Relaxed structures from a DFT study of these cases:
- the reaction C2H3O2* + H2 → AcOH + H* at a full inhibitor layer of acetic acid (bound by AcOH + OH* → C2H3O2* + H2O; 4.5 per nm²) on hydroxylated monoclinic ZrO2(-111), with 4.5 bridging OH per nm²
- H2 adsorbed on a full inhibitor layer of acetic acid (bound by AcOH + OH* → C2H3O2* + H2O; 4.5 per nm²) on hydroxylated monoclinic ZrO2(-111), with 4.5 bridging OH per nm²

They can include metastable forms and reference structures, such as a clean host or a free molecule. Learned potentials proposed many of the starting structures, and made any amorphous part.

A slab (C12H26O84Zr36), relaxed in r2SCAN+rVV10 with the first 45 atoms held:
158
Lattice="11.9703 0 0 -4.9808 11.1149 0 0 0 30" pbc="T T F"
H 0.136 2.003 6.001
H 6.455 5.707 6.001
H 0.808 9.414 6
H 7.439 2.711 6.131
H 1.79 6.416 6.131
H -3.862 10.115 6.135
O -0.314 2.757 6.399
O 6.005 6.461 6.4
O 0.357 10.167 6.4
O 7.946 3.331 6.665
O 2.297 7.037 6.664
O -3.355 10.739 6.665
O 10.665 0.424 7.316
O 5.014 4.129 7.315
O -0.636 7.834 7.316
O 4.149 0.677 7.63
O 8.146 0.699 7.563
Zr 9.684 2.355 7.648
O -1.501 4.382 7.631
O 2.496 4.404 7.561
Zr 4.033 6.059 7.648
O -3.155 8.109 7.562
O 4.819 8.087 7.63
Zr -1.617 9.764 7.648
Zr 3.741 2.632 8.046
Zr -1.91 6.337 8.046
Zr 4.411 10.042 8.046
Zr 6.226 0.108 8.101
Zr 0.575 3.813 8.1
Zr 6.894 7.518 8.101
O 1.751 2.014 8.175
O 8.07 5.719 8.178
O 2.42 9.424 8.178
Zr 0.501 0.4 8.405
Zr 6.821 4.106 8.405
Zr 1.17 7.811 8.405
O 5.89 2.14 8.743
O 0.24 5.845 8.743
O 6.559 9.55 8.743
O -0.659 2.231 9.026
O 5.661 5.936 9.027
O 0.01 9.641 9.027
O 8.57 3.07 9.241
O 2.919 6.775 9.241
O -2.731 10.48 9.241
O 3.801 3.006 9.988
O -1.843 6.726 9.979
O 4.462 10.432 9.983
O 6.681 0.19 10.324
O 1.032 3.897 10.316
O 7.339 7.599 10.308
O 0.243 0.321 10.542
O 6.565 4.018 10.541
O 0.916 7.725 10.544
Zr 5.551 2.032 10.855
Zr -0.091 5.743 10.859
Zr 6.208 9.455 10.876
O -1.402 4.173 11.033
O 4.248 0.464 11.06
Zr 6.046 6.045 11.15
O 4.911 7.869 11.05
Zr -0.271 2.335 11.163
Zr 8.626 3.547 11.241
Zr 0.407 9.748 11.164
Zr 2.964 7.238 11.267
Zr -2.688 10.943 11.263
O 9.748 1.74 11.422
O 4.092 5.435 11.401
O -1.544 9.146 11.418
Zr 8.449 0.15 11.596
Zr 2.781 3.879 11.58
Zr -2.874 7.59 11.552
O 8.128 5.576 11.843
O 1.815 1.861 11.861
O 2.473 9.26 11.885
O 7.31 2 12.103
O 1.643 5.696 12.119
O -3.997 9.399 12.077
O -1.114 6.629 12.439
O 5.174 10.313 12.444
O 4.556 2.926 12.452
O -0.181 2.849 13.18
O 6.117 6.471 13.178
O 0.487 10.222 13.193
O 8.961 3.675 13.439
O 3.305 7.321 13.458
O -2.346 11.027 13.464
O -3.178 7.492 13.639
O 8.079 0.052 13.706
O 2.461 3.765 13.66
Zr 7.85 5.471 13.947
O 0.208 0.208 14.039
Zr 1.527 1.739 13.952
Zr 2.231 9.133 14.002
O 0.885 7.601 14.24
Zr 7.712 2.066 14.285
O 6.572 3.901 14.293
Zr 4.557 3.316 14.41
Zr 2.052 5.728 14.414
Zr -1.112 7.06 14.382
Zr -3.629 9.44 14.385
Zr 5.236 10.759 14.465
O 6.413 8.868 14.581
O 5.78 1.49 14.712
Zr -1.31 3.653 14.716
O 0.063 5.247 14.715
Zr 5.011 7.324 14.727
Zr -0.637 11.021 14.7
O 9.764 1.65 14.779
O 4.147 5.301 14.873
O -1.527 9.071 14.961
O 3.283 1.747 15.091
O -2.381 5.496 15.082
O 3.973 9.166 15.079
O 0.601 2.713 15.742
O 6.904 6.375 15.731
O 1.208 9.979 15.767
O 2.466 6.97 16.239
O -3.724 10.539 16.317
O 7.961 2.648 16.419
O 2.014 4.345 16.355
O 8.338 7.966 16.375
C 1.387 3.308 16.6
C 7.666 6.965 16.617
O 6.027 10.813 16.57
O 10.042 3.365 16.833
H 5.196 3.114 16.892
H 4.924 3.815 16.886
O 4.573 7.154 16.917
C 0.802 10.38 16.914
C -4.774 10.673 17.018
O -0.289 10.988 16.978
C 3.352 6.945 17.145
C 8.957 2.827 17.181
H 2.126 1.725 17.748
H 8.014 5.287 17.849
H 2.687 10.008 17.831
C 1.532 2.627 17.92
C 7.68 6.32 17.967
C 1.638 10.09 18.115
H 0.551 2.322 18.282
H 6.657 6.292 18.345
H 1.317 9.127 18.52
C -4.612 10.576 18.511
H 9.162 1.29 18.595
C 8.842 2.337 18.597
H 2.038 3.267 18.638
H 1.856 6.609 18.649
C 2.939 6.647 18.557
H 8.337 6.852 18.65
H 3.351 5.672 18.824
H 7.142 9.537 18.776
H -3.591 10.797 18.813
H 7.81 2.378 18.94
H 1.486 10.85 18.877
H 11.622 0.095 19.03
H 3.366 7.383 19.239
H 9.499 2.896 19.26

A slab (C12H26O84Zr36), relaxed in r2SCAN+rVV10 with the first 45 atoms held:
158
Lattice="11.9703 0 0 -4.9808 11.1149 0 0 0 30" pbc="T T F"
H 0.136 2.003 6.001
H 6.455 5.707 6.001
H 0.808 9.414 6
H 7.439 2.711 6.131
H 1.79 6.416 6.131
H -3.862 10.115 6.135
O -0.314 2.757 6.399
O 6.005 6.461 6.4
O 0.357 10.167 6.4
O 7.946 3.331 6.665
O 2.297 7.037 6.664
O -3.355 10.739 6.665
O 10.665 0.424 7.316
O 5.014 4.129 7.315
O -0.636 7.834 7.316
O 4.149 0.677 7.63
O 8.146 0.699 7.563
Zr 9.684 2.355 7.648
O -1.501 4.382 7.631
O 2.496 4.404 7.561
Zr 4.033 6.059 7.648
O -3.155 8.109 7.562
O 4.819 8.087 7.63
Zr -1.617 9.764 7.648
Zr 3.741 2.632 8.046
Zr -1.91 6.337 8.046
Zr 4.411 10.042 8.046
Zr 6.226 0.108 8.101
Zr 0.575 3.813 8.1
Zr 6.894 7.518 8.101
O 1.751 2.014 8.175
O 8.07 5.719 8.178
O 2.42 9.424 8.178
Zr 0.501 0.4 8.405
Zr 6.821 4.106 8.405
Zr 1.17 7.811 8.405
O 5.89 2.14 8.743
O 0.24 5.845 8.743
O 6.559 9.55 8.743
O -0.659 2.231 9.026
O 5.661 5.936 9.027
O 0.01 9.641 9.027
O 8.57 3.07 9.241
O 2.919 6.775 9.241
O -2.731 10.48 9.241
O 3.801 3.005 9.987
O -1.843 6.727 9.98
O 4.461 10.43 9.983
O 6.682 0.189 10.323
O 1.03 3.898 10.315
O 7.34 7.6 10.31
O 0.243 0.32 10.542
O 6.565 4.017 10.541
O 0.916 7.726 10.544
Zr 5.553 2.031 10.852
Zr -0.094 5.746 10.863
Zr 6.209 9.455 10.876
O -1.404 4.173 11.034
O 4.249 0.465 11.06
Zr 6.047 6.045 11.149
O 4.911 7.868 11.053
Zr -0.272 2.335 11.162
Zr 8.626 3.546 11.241
Zr 0.406 9.748 11.165
Zr 2.964 7.237 11.267
Zr -2.688 10.944 11.262
O 9.747 1.739 11.421
O 4.092 5.434 11.399
O -1.544 9.148 11.419
Zr 8.449 0.149 11.598
Zr 2.777 3.881 11.574
Zr -2.871 7.589 11.557
O 8.127 5.575 11.844
O 1.814 1.862 11.858
O 2.473 9.258 11.887
O 7.307 1.999 12.104
O 1.643 5.696 12.117
O -3.995 9.401 12.079
O 4.556 2.929 12.447
O -1.114 6.629 12.444
O 5.175 10.313 12.444
O -0.181 2.847 13.178
O 6.114 6.464 13.181
O 0.488 10.223 13.194
O 8.957 3.671 13.438
O 3.307 7.314 13.462
O -2.344 11.038 13.464
O -3.18 7.49 13.642
O 8.079 0.051 13.708
O 2.461 3.766 13.655
Zr 7.851 5.469 13.947
O 0.208 0.209 14.039
Zr 1.528 1.742 13.952
Zr 2.23 9.129 14.002
O 0.886 7.599 14.24
Zr 7.713 2.065 14.288
O 6.572 3.9 14.307
Zr 4.558 3.315 14.395
Zr 2.053 5.724 14.416
Zr -1.113 7.062 14.398
Zr -3.631 9.444 14.381
Zr 5.236 10.757 14.465
O 6.412 8.867 14.581
O 5.776 1.493 14.715
Zr -1.311 3.65 14.713
O 0.066 5.24 14.711
Zr 5.013 7.321 14.73
Zr -0.637 11.026 14.7
O 9.764 1.649 14.779
O 4.147 5.29 14.886
O -1.534 9.079 14.947
O 3.285 1.757 15.097
O -2.381 5.491 15.079
O 3.973 9.163 15.078
O 0.596 2.709 15.739
O 6.911 6.38 15.733
O 1.209 9.98 15.766
O 2.466 6.962 16.246
O -3.725 10.539 16.317
O 7.967 2.643 16.42
O 2.003 4.34 16.363
O 8.348 7.971 16.37
C 1.369 3.308 16.605
C 7.678 6.968 16.614
O 6.026 10.812 16.57
O 10.047 3.364 16.833
H -0.359 6.978 16.889
O 4.574 7.159 16.918
H -0.867 7.533 16.901
C 0.786 10.354 16.916
C -4.775 10.67 17.018
O -0.312 10.95 16.978
C 3.357 6.936 17.148
C 8.966 2.815 17.179
H 2.086 1.733 17.779
H 8.173 5.33 17.836
C 1.487 2.636 17.932
H 2.667 10.016 17.851
C 7.713 6.314 17.959
C 1.611 10.047 18.12
H 0.498 2.331 18.274
H 6.69 6.163 18.305
H 1.324 9.055 18.477
C -4.615 10.568 18.511
H 9.202 1.263 18.568
C 8.863 2.304 18.588
C 2.953 6.613 18.557
H 1.976 3.28 18.658
H 1.872 6.603 18.665
H 8.29 6.903 18.667
H 3.337 5.616 18.784
H 7.14 9.527 18.771
H -3.595 10.788 18.815
H 7.832 2.321 18.934
H 1.418 10.769 18.909
H 11.618 0.084 19.032
H 9.514 2.863 19.257
H 3.413 7.312 19.255

A slab (C12H24O84Zr36), relaxed in r2SCAN+rVV10 with the first 45 atoms held:
156
Lattice="11.9703 0 0 -4.9808 11.1149 0 0 0 30" pbc="T T F"
H 0.136 2.003 6.001
H 6.455 5.707 6.001
H 0.808 9.414 6
H 7.439 2.711 6.131
H 1.79 6.416 6.131
H -3.862 10.115 6.135
O -0.314 2.757 6.399
O 6.005 6.461 6.4
O 0.357 10.167 6.4
O 7.946 3.331 6.665
O 2.297 7.037 6.664
O -3.355 10.739 6.665
O 10.665 0.424 7.316
O 5.014 4.129 7.315
O -0.636 7.834 7.316
O 4.149 0.677 7.63
O 8.146 0.699 7.563
Zr 9.684 2.355 7.648
O -1.501 4.382 7.631
O 2.496 4.404 7.561
Zr 4.033 6.059 7.648
O -3.155 8.109 7.562
O 4.819 8.087 7.63
Zr -1.617 9.764 7.648
Zr 3.741 2.632 8.046
Zr -1.91 6.337 8.046
Zr 4.411 10.042 8.046
Zr 6.226 0.108 8.101
Zr 0.575 3.813 8.1
Zr 6.894 7.518 8.101
O 1.751 2.014 8.175
O 8.07 5.719 8.178
O 2.42 9.424 8.178
Zr 0.501 0.4 8.405
Zr 6.821 4.106 8.405
Zr 1.17 7.811 8.405
O 5.89 2.14 8.743
O 0.24 5.845 8.743
O 6.559 9.55 8.743
O -0.659 2.231 9.026
O 5.661 5.936 9.027
O 0.01 9.641 9.027
O 8.57 3.07 9.241
O 2.919 6.775 9.241
O -2.731 10.48 9.241
O 3.801 3.005 9.987
O -1.843 6.726 9.979
O 4.461 10.431 9.983
O 6.682 0.189 10.324
O 1.031 3.897 10.315
O 7.339 7.599 10.308
O 0.243 0.321 10.542
O 6.565 4.018 10.541
O 0.916 7.726 10.544
Zr 5.553 2.031 10.852
Zr -0.091 5.744 10.859
Zr 6.207 9.456 10.876
O -1.403 4.173 11.034
O 4.249 0.464 11.062
O 4.911 7.868 11.053
Zr -0.272 2.335 11.164
Zr 8.626 3.546 11.241
Zr 6.046 6.044 11.15
Zr 0.406 9.749 11.165
Zr 2.964 7.237 11.268
Zr -2.689 10.943 11.263
O 9.747 1.74 11.421
O 4.091 5.434 11.399
O -1.544 9.147 11.418
Zr 8.448 0.149 11.599
Zr 2.777 3.88 11.576
Zr -2.874 7.59 11.553
O 8.128 5.575 11.844
O 1.815 1.861 11.861
O 2.473 9.259 11.887
O 7.308 2 12.104
O 1.642 5.696 12.117
O -3.996 9.4 12.077
O 4.557 2.93 12.447
O -1.113 6.631 12.439
O 5.175 10.314 12.443
O -0.181 2.848 13.18
O 6.115 6.464 13.18
O 0.487 10.219 13.195
O 8.959 3.674 13.44
O 3.306 7.314 13.461
O -2.344 11.031 13.469
O -3.179 7.491 13.638
O 8.079 0.051 13.707
O 2.461 3.766 13.657
Zr 7.851 5.47 13.948
O 0.209 0.208 14.038
Zr 1.528 1.74 13.954
Zr 2.231 9.129 14.003
O 0.887 7.598 14.247
Zr 7.712 2.065 14.288
O 6.573 3.9 14.305
Zr 4.558 3.313 14.395
Zr 2.054 5.724 14.422
Zr -1.112 7.059 14.382
Zr -3.629 9.441 14.386
Zr 5.237 10.757 14.465
O 6.413 8.867 14.578
O 5.776 1.492 14.711
Zr -1.311 3.651 14.716
O 0.064 5.243 14.714
Zr 5.012 7.32 14.731
Zr -0.636 11.022 14.704
O 9.765 1.65 14.779
O 4.149 5.29 14.886
O -1.526 9.069 14.958
O 3.286 1.755 15.097
O -2.38 5.497 15.082
O 3.975 9.164 15.077
O 0.596 2.711 15.741
O 6.908 6.38 15.731
O 1.214 9.984 15.766
O 2.475 6.966 16.242
O -3.723 10.543 16.316
O 7.964 2.645 16.419
O 2.006 4.342 16.361
O 8.339 7.974 16.371
C 1.37 3.311 16.605
C 7.671 6.971 16.615
O 6.028 10.813 16.57
O 10.043 3.364 16.833
O 4.58 7.163 16.92
C 0.797 10.366 16.916
C -4.773 10.674 17.017
O -0.298 10.966 16.979
C 3.362 6.94 17.148
C 8.962 2.819 17.18
H 2.084 1.739 17.785
H 8.078 5.31 17.846
H 2.681 10.014 17.841
C 1.487 2.643 17.935
C 7.693 6.325 17.964
C 1.628 10.066 18.117
H 0.498 2.342 18.278
H 6.667 6.248 18.328
H 1.327 9.085 18.494
C -4.611 10.574 18.51
H 9.196 1.274 18.577
C 8.854 2.313 18.59
C 2.954 6.616 18.555
H 1.977 3.29 18.658
H 1.872 6.606 18.658
H 8.317 6.884 18.656
H 3.338 5.619 18.782
H 7.126 9.538 18.775
H -3.588 10.78 18.812
H 7.821 2.33 18.932
H 1.453 10.803 18.897
H 11.632 0.103 19.029
H 9.5 2.878 19.26
H 3.412 7.315 19.255

A slab (C10H22O82Zr36), relaxed in r2SCAN+rVV10 with the first 45 atoms held:
150
Lattice="11.9703 0 0 -4.9808 11.1149 0 0 0 30" pbc="T T F"
H 0.136 2.003 6.001
H 6.455 5.707 6.001
H 0.808 9.414 6
H 7.439 2.71 6.131
H 1.79 6.416 6.131
H -3.862 10.115 6.135
O -0.314 2.757 6.399
O 6.005 6.461 6.4
O 0.357 10.167 6.4
O 7.946 3.331 6.665
O 2.297 7.037 6.664
O -3.355 10.739 6.665
O 10.665 0.424 7.316
O 5.014 4.129 7.315
O -0.636 7.834 7.316
O 4.15 0.677 7.63
O 8.146 0.699 7.563
Zr 9.684 2.355 7.648
O -1.501 4.382 7.631
O 2.496 4.404 7.561
Zr 4.033 6.059 7.648
O -3.154 8.109 7.562
O 4.819 8.087 7.63
Zr -1.617 9.764 7.648
Zr 3.741 2.632 8.046
Zr -1.91 6.337 8.046
Zr 4.411 10.042 8.046
Zr 6.226 0.108 8.101
Zr 0.575 3.813 8.1
Zr 6.894 7.518 8.101
O 1.75 2.014 8.175
O 8.07 5.719 8.178
O 2.42 9.424 8.178
Zr 0.501 0.4 8.405
Zr 6.821 4.106 8.405
Zr 1.17 7.811 8.405
O 5.89 2.14 8.743
O 0.24 5.845 8.743
O 6.559 9.55 8.743
O -0.659 2.231 9.026
O 5.661 5.936 9.027
O 0.01 9.641 9.027
O 8.57 3.07 9.241
O 2.919 6.775 9.241
O -2.731 10.48 9.241
O 3.795 3.006 9.987
O -1.856 6.706 9.981
O 4.46 10.414 9.983
O 6.678 0.19 10.322
O 1.027 3.891 10.317
O 7.342 7.595 10.311
O 0.239 0.319 10.54
O 6.565 4.021 10.54
O 0.915 7.724 10.546
Zr 5.546 2.035 10.85
Zr -0.086 5.741 10.851
Zr 6.227 9.441 10.851
O 4.25 0.464 11.053
O -1.394 4.163 11.071
O 4.918 7.873 11.072
Zr -0.272 2.333 11.17
Zr 6.044 6.039 11.164
Zr 0.391 9.749 11.19
Zr 8.625 3.541 11.25
Zr 2.962 7.237 11.273
Zr -2.689 10.948 11.257
O 9.736 1.732 11.407
O 4.095 5.435 11.407
O -1.558 9.139 11.397
Zr 8.42 0.161 11.57
Zr 2.774 3.876 11.584
Zr -2.875 7.588 11.569
O 1.797 1.86 11.876
O 8.125 5.559 11.867
O 2.469 9.259 11.891
O 7.298 2.007 12.104
O 1.65 5.694 12.111
O -4.009 9.408 12.091
O 4.557 2.937 12.44
O -1.107 6.628 12.416
O 5.21 10.357 12.417
O -0.211 2.731 13.219
O 6.122 6.47 13.202
O 0.45 10.181 13.219
O -2.342 11.033 13.4
O 8.971 3.635 13.469
O 3.317 7.328 13.472
O -3.179 7.467 13.646
O 8.073 0.049 13.66
O 2.453 3.759 13.66
Zr 1.544 1.708 13.996
Zr 7.867 5.465 13.971
Zr 2.189 9.132 14.006
Zr 7.691 2.041 14.314
O 6.58 3.902 14.316
O 0.915 7.548 14.263
O 0.234 0.179 14.358
Zr 4.571 3.312 14.39
Zr 2.069 5.707 14.441
Zr -1.09 6.999 14.36
Zr -3.567 9.459 14.426
Zr 5.216 10.719 14.359
O 6.389 8.913 14.634
O 5.768 1.474 14.731
Zr -1.307 3.601 14.75
O 0.076 5.176 14.68
Zr 5.015 7.336 14.733
Zr -0.741 10.985 14.796
O 9.739 1.57 14.879
O 4.159 5.29 14.892
O -1.447 8.959 14.864
O 3.3 1.801 15.094
O -2.368 5.471 15.106
O 3.958 9.204 15.09
O 6.993 6.487 15.747
H -2.714 10.718 15.74
O 0.598 2.7 15.769
O 1.195 9.975 15.781
O 2.497 6.949 16.264
O 7.929 2.723 16.424
O 2.013 4.321 16.398
O -3.675 8.211 16.366
C 1.395 3.276 16.63
C 7.714 7.143 16.61
O 10.023 3.387 16.866
O 4.607 7.164 16.919
C 0.814 10.355 16.943
O -0.286 10.94 17.045
C 8.885 2.968 17.214
C 3.393 6.925 17.159
H 2.068 1.613 17.715
H 8.574 5.683 17.834
H 2.727 10.005 17.809
C 1.551 2.553 17.928
C 7.857 6.502 17.952
C 1.685 10.07 18.12
H 0.566 2.305 18.323
H 6.903 6.078 18.261
H 1.391 9.099 18.526
H 2.126 3.139 18.641
C 3.006 6.584 18.567
C 8.646 2.729 18.68
H 1.927 6.6 18.693
H 8.24 7.209 18.684
H 3.363 5.571 18.762
H 8.843 1.673 18.883
H 7.607 2.931 18.934
H 1.539 10.823 18.892
H 9.322 3.326 19.289
H 3.499 7.252 19.273
